Relaxed surfaces of Zr2InN (P63/mmc)

Miller indices refer to the conventional cell with roughly a = 3.3 Å, c = 14.9 Å. A slab's termination, or an adsorbate's site, needn't be the most stable one. Unless it was free, the lattice is the bulk crystal's, which may come from another functional.

A (10-13) slab (20 In, 20 N and 40 Zr atoms), relaxed in r2SCAN:
80
Lattice="3.2897 0 0 0 34.3813 0 0 0 27.3594" pbc="T T F"
N 0 6.323 7.704
In 1.645 10.25 8.498
In 0 27.346 8.504
Zr 0 4.487 8.588
Zr 1.645 7.127 8.646
Zr 1.645 21.66 8.588
N 1.645 14.398 8.697
Zr 0 15.869 8.691
N 0 31.541 8.672
Zr 1.645 33.021 8.659
In 0 1.277 8.828
In 1.645 18.51 8.856
Zr 0 24.229 8.924
Zr 0 12.899 9.001
Zr 1.645 30.045 8.989
N 1.645 5.132 9.91
N 0 22.256 9.966
In 0 8.79 10.891
Zr 1.645 3.024 10.967
Zr 0 20.233 10.984
In 1.645 25.959 10.964
Zr 0 31.701 11.036
Zr 1.645 14.529 11.066
N 0 12.953 11.225
N 1.645 30.122 11.206
Zr 0 5.68 11.369
In 0 17.173 11.448
Zr 1.645 22.868 11.395
Zr 0 28.574 11.442
In 1.645 34.356 11.401
Zr 1.645 11.409 11.453
N 0 3.64 12.415
N 1.645 20.829 12.457
In 1.645 7.331 13.431
Zr 0 1.624 13.468
Zr 0 13.104 13.495
Zr 1.645 18.815 13.497
In 0 24.522 13.467
Zr 1.645 30.287 13.464
N 1.645 11.525 13.68
N 0 28.716 13.68
Zr 1.645 4.235 13.862
Zr 0 9.946 13.865
In 1.645 15.719 13.928
Zr 0 21.426 13.892
Zr 1.645 27.144 13.896
In 0 32.909 13.892
N 1.645 2.221 14.903
N 0 19.41 14.944
In 0 5.877 15.911
Zr 1.645 11.641 15.906
Zr 0 28.857 15.917
Zr 1.645 0.182 15.965
Zr 0 17.37 15.99
In 1.645 23.075 15.958
N 0 10.097 16.134
N 1.645 27.309 16.153
Zr 1.645 8.521 16.294
Zr 0 25.73 16.323
Zr 0 2.817 16.375
Zr 1.645 20.026 16.392
In 1.645 31.473 16.396
In 0 14.26 16.468
N 0 0.794 17.394
N 1.645 17.918 17.45
Zr 0 10.151 18.358
Zr 1.645 27.386 18.37
Zr 0 33.202 18.435
In 1.645 4.54 18.504
In 0 21.773 18.531
Zr 0 7.181 18.668
N 1.645 8.652 18.663
Zr 1.645 15.923 18.713
Zr 1.645 24.411 18.701
N 0 25.89 18.688
Zr 1.645 1.39 18.772
Zr 0 18.563 18.771
In 1.645 12.8 18.862
In 0 30.085 18.855
N 0 16.727 19.656

A (10-14) slab (10 In, 10 N and 20 Zr atoms), relaxed in r2SCAN:
40
Lattice="3.2897 0 0 0 18.7706 0 0 0 25.5645" pbc="T T F"
In 1.645 9.389 7.491
Zr 1.645 6.112 7.582
N 1.645 13.578 8.159
Zr 0 12.045 8.277
Zr 0 15.052 8.347
N 1.645 4.255 8.429
In 1.645 17.705 8.84
Zr 1.645 2.208 9.078
In 0 7.761 9.716
Zr 0 4.686 9.821
N 0 2.5 10.523
Zr 1.645 10.277 10.545
N 0 11.841 10.498
Zr 1.645 13.424 10.522
Zr 0 0.343 11.235
In 0 16.021 11.236
Zr 1.645 2.88 12.043
In 1.645 6.004 12.089
N 1.645 0.737 12.782
Zr 0 8.545 12.801
N 1.645 10.123 12.782
Zr 0 11.7 12.763
In 1.645 14.241 13.476
Zr 1.645 17.365 13.521
Zr 0 1.131 14.329
In 0 4.224 14.329
Zr 1.645 6.821 15.043
Zr 1.645 9.968 15.02
N 0 17.745 15.041
N 0 8.404 15.067
Zr 0 15.559 15.743
In 0 12.484 15.849
Zr 1.645 18.037 16.487
In 1.645 2.54 16.724
N 1.645 15.99 17.135
Zr 0 5.193 17.217
Zr 0 8.2 17.288
N 1.645 6.667 17.406
Zr 1.645 14.133 17.983
In 1.645 10.856 18.074

A (1 0 -1 10) slab (16 In, 16 N and 32 Zr atoms), relaxed in r2SCAN:
64
Lattice="3.2897 0 0 0 32.1576 0 0 0 25.5868" pbc="T T F"
Zr 1.645 5.454 7.528
N 0 6.953 8.005
In 0 15.635 8.011
Zr 1.645 20.912 8.222
In 0 30.697 8.287
N 1.645 23.022 8.529
Zr 1.645 25.067 8.463
Zr 0 2.876 8.723
Zr 1.645 8.168 8.78
In 1.645 13.142 9.211
N 1.645 4.283 9.391
Zr 0 18.37 9.41
In 1.645 28.061 9.649
N 0 20.615 9.704
Zr 0 5.745 10.031
Zr 0 22.834 9.952
Zr 1.645 0.388 10.06
In 0 10.416 10.243
N 0 1.818 10.731
Zr 1.645 15.813 10.735
N 1.645 18.043 10.964
In 0 25.655 11.095
Zr 1.645 20.277 11.216
Zr 1.645 3.215 11.341
Zr 0 30.058 11.492
In 1.645 7.779 11.757
Zr 0 13.195 11.835
N 1.645 31.484 12.062
N 0 15.463 12.231
Zr 0 17.714 12.542
In 1.645 23.091 12.552
Zr 0 0.726 12.719
Zr 1.645 27.6 12.867
In 0 5.236 13.035
Zr 1.645 10.612 13.044
N 1.645 12.863 13.355
N 0 29 13.525
Zr 1.645 15.132 13.751
In 0 20.547 13.83
Zr 1.645 30.426 14.095
Zr 0 25.111 14.246
Zr 0 8.05 14.371
In 1.645 2.671 14.492
N 0 10.284 14.623
Zr 0 12.514 14.851
N 1.645 26.508 14.856
In 1.645 17.91 15.344
Zr 0 27.938 15.527
Zr 1.645 5.492 15.635
Zr 1.645 22.582 15.556
In 0 0.266 15.938
N 1.645 7.711 15.883
Zr 1.645 9.956 16.177
N 0 24.044 16.195
In 0 15.185 16.376
Zr 0 20.159 16.807
Zr 1.645 25.45 16.864
Zr 0 3.259 17.124
N 0 5.304 17.058
In 1.645 29.787 17.3
Zr 0 7.415 17.365
In 1.645 12.692 17.575
N 1.645 21.373 17.582
Zr 0 22.872 18.059

A (10-13) slab (10 In, 10 N and 20 Zr atoms), relaxed in r2SCAN with the first 16 atoms held:
40
Lattice="3.2897 0 0 1.6448 17.1907 0 0 0 26.3338" pbc="T T F"
Zr 1.645 3.024 10.997
In 3.29 8.762 11.002
Zr 1.645 14.5 11.006
N 3.29 12.941 11.208
Zr 3.29 5.668 11.418
Zr 1.645 11.383 11.409
In 3.29 17.121 11.414
N 3.29 3.638 12.444
Zr 3.29 1.608 13.469
In 1.645 7.345 13.474
Zr 3.29 13.083 13.478
N 1.645 11.525 13.68
Zr 1.645 4.252 13.89
Zr 3.29 9.967 13.881
In 1.645 15.705 13.886
N 1.645 2.221 14.916
N 3.29 6.326 7.757
In 1.645 10.21 8.507
Zr 3.29 4.488 8.624
N 1.645 14.359 8.65
Zr 3.29 15.836 8.641
Zr 1.645 7.124 8.705
In 3.29 1.279 8.856
Zr 3.29 12.863 8.969
N 1.645 5.124 9.952
In 3.29 5.884 15.946
Zr 1.645 11.659 15.923
Zr 1.645 0.175 15.965
N 3.29 10.11 16.149
Zr 1.645 8.537 16.322
Zr 3.29 2.815 16.386
In 3.29 14.274 16.403
N 3.29 0.788 17.395
Zr 3.29 10.174 18.372
Zr 1.645 16.006 18.439
In 1.645 4.548 18.517
Zr 3.29 7.2 18.694
N 1.645 8.675 18.69
Zr 1.645 1.385 18.774
In 1.645 12.881 18.861

A (10-18) slab (14 In, 14 N and 28 Zr atoms), relaxed in r2SCAN:
56
Lattice="3.2897 0 0 0 27.2382 0 0 0 25.4151" pbc="T T F"
In 0 4.632 7.375
Zr 0 9.083 7.604
N 1.645 10.625 7.906
Zr 1.645 26.237 8.062
Zr 1.645 22.079 8.222
N 1.645 24.209 8.327
In 0 16.789 8.526
Zr 0 11.899 8.578
In 1.645 2.101 8.96
Zr 1.645 6.624 9.004
N 0 8.106 9.562
Zr 0 19.65 9.658
N 0 21.921 9.718
Zr 0 24.157 9.762
In 1.645 14.263 9.855
Zr 1.645 9.609 10.059
Zr 0 4.254 10.622
In 0 27.074 10.625
N 1.645 5.741 11.079
Zr 1.645 17.191 11.149
N 1.645 19.464 11.221
Zr 1.645 21.722 11.255
Zr 0 7.206 11.595
In 0 11.805 11.588
Zr 1.645 1.933 12.202
In 1.645 24.661 12.324
Zr 0 14.755 12.61
N 0 3.4 12.708
N 0 17.019 12.708
Zr 0 19.284 12.805
In 1.645 9.377 13.091
Zr 1.645 4.867 13.213
In 0 22.233 13.827
Zr 0 26.832 13.82
Zr 1.645 12.317 14.16
N 1.645 14.574 14.194
N 1.645 1.059 14.336
Zr 1.645 16.847 14.266
Zr 0 2.546 14.793
In 0 6.964 14.79
Zr 1.645 24.43 15.356
In 1.645 19.776 15.56
Zr 0 9.881 15.653
N 0 12.117 15.697
Zr 0 14.388 15.757
N 0 25.933 15.853
Zr 1.645 0.175 16.411
In 1.645 4.699 16.455
Zr 0 22.139 16.837
In 0 17.249 16.889
N 1.645 9.83 17.088
Zr 1.645 11.959 17.193
Zr 1.645 7.802 17.353
N 1.645 23.413 17.509
Zr 0 24.955 17.811
In 0 2.168 18.04

A (1 0 -1 10) slab (16 In, 16 N and 32 Zr atoms), relaxed in r2SCAN with the first 34 atoms held:
64
Lattice="3.2897 0 0 0 32.1576 0 0 0 29.095" pbc="T T F"
Zr 1.645 0.448 11.897
Zr 0 5.816 11.912
In 0 10.33 12.345
Zr 1.645 15.686 12.337
N 0 1.87 12.565
N 1.645 17.949 12.565
Zr 1.645 20.212 12.793
In 0 25.568 12.786
Zr 1.645 3.292 13.234
Zr 0 30.082 13.218
In 1.645 7.806 13.667
Zr 0 13.162 13.659
N 0 15.425 13.887
N 1.645 31.504 13.887
Zr 0 17.688 14.115
In 1.645 23.044 14.107
Zr 1.645 27.558 14.54
Zr 0 0.768 14.555
In 0 5.282 14.988
Zr 1.645 10.638 14.98
N 1.645 12.901 15.208
N 0 28.98 15.208
Zr 1.645 15.164 15.436
In 0 20.52 15.428
Zr 0 25.034 15.861
Zr 1.645 30.402 15.877
In 1.645 2.759 16.309
Zr 0 8.114 16.302
N 0 10.377 16.53
N 1.645 26.456 16.53
In 1.645 17.996 16.75
Zr 0 12.64 16.758
Zr 1.645 22.51 17.183
Zr 0 27.878 17.198
In 0 3.561 7.538
In 1.645 1.115 8.801
Zr 1.645 5.524 9.299
Zr 1.645 20.674 9.797
N 0 6.975 9.869
N 1.645 22.694 10.058
In 0 30.631 10.123
Zr 0 2.973 10.638
Zr 1.645 8.22 10.661
Zr 0 18.208 11.042
N 1.645 4.4 11.234
N 0 20.553 11.299
Zr 0 22.853 11.29
In 1.645 28.068 11.476
Zr 1.645 5.578 17.589
In 0 0.26 17.769
N 1.645 7.836 17.814
N 0 23.916 17.865
Zr 1.645 10.085 18.054
Zr 0 20.104 18.43
Zr 1.645 25.344 18.452
In 1.645 29.847 18.95
Zr 0 3.106 18.985
N 0 5.322 19.078
N 1.645 21.345 19.223
Zr 0 7.562 19.355
Zr 0 22.796 19.799
In 0 27.219 20.275
Zr 1.645 5.124 20.567
In 1.645 24.77 21.543

A (0001) slab (4 In, 4 N and 8 Zr atoms), relaxed in r2SCAN:
16
Lattice="3.2897 0 0 0 5.6979 0 0 0 29.9155" pbc="T T F"
In 1.645 1.71 7.563
Zr 0 1.794 10.029
Zr 1.645 4.626 9.967
N 0 5.574 11.222
N 1.645 2.753 11.294
Zr 1.645 0.833 12.478
Zr 0 3.7 12.478
In 0 1.78 14.95
In 1.645 4.629 14.966
Zr 1.645 0.851 17.438
Zr 0 3.682 17.437
N 0 5.602 18.622
N 1.645 2.725 18.693
Zr 0 1.777 19.948
Zr 1.645 4.643 19.887
In 0 4.559 22.352

A (10-11) slab (8 In, 8 N and 16 Zr atoms), relaxed in r2SCAN with the first 12 atoms held:
32
Lattice="3.2897 0 0 1.6448 15.1851 0 0 0 25.9602" pbc="T T F"
Zr 1.645 0.339 11
Zr 3.29 7.842 11.466
N 1.645 14.116 11.698
Zr 1.645 5.205 11.929
Zr 3.29 12.708 12.395
In 1.645 10.097 12.863
N 3.29 6.256 13.097
In 1.645 2.415 13.33
Zr 1.645 14.989 13.798
Zr 1.645 7.308 14.264
N 3.29 13.582 14.496
Zr 3.29 4.67 14.727
In 1.645 3.356 7.846
N 3.29 7.468 7.842
Zr 3.29 0.788 8.346
Zr 1.645 8.366 8.655
N 3.29 14.59 8.835
Zr 3.29 5.785 9.036
Zr 1.645 13.282 9.621
In 3.29 10.693 9.983
N 1.645 6.789 10.235
In 3.29 2.964 10.556
Zr 1.645 12.151 15.174
In 3.29 9.534 15.65
N 1.645 5.717 15.87
In 3.29 1.857 16.217
Zr 3.29 14.399 16.573
Zr 3.29 6.73 17.047
N 1.645 13.083 17.353
Zr 1.645 4.178 17.452
Zr 3.29 11.702 17.839
In 1.645 9.107 18.372
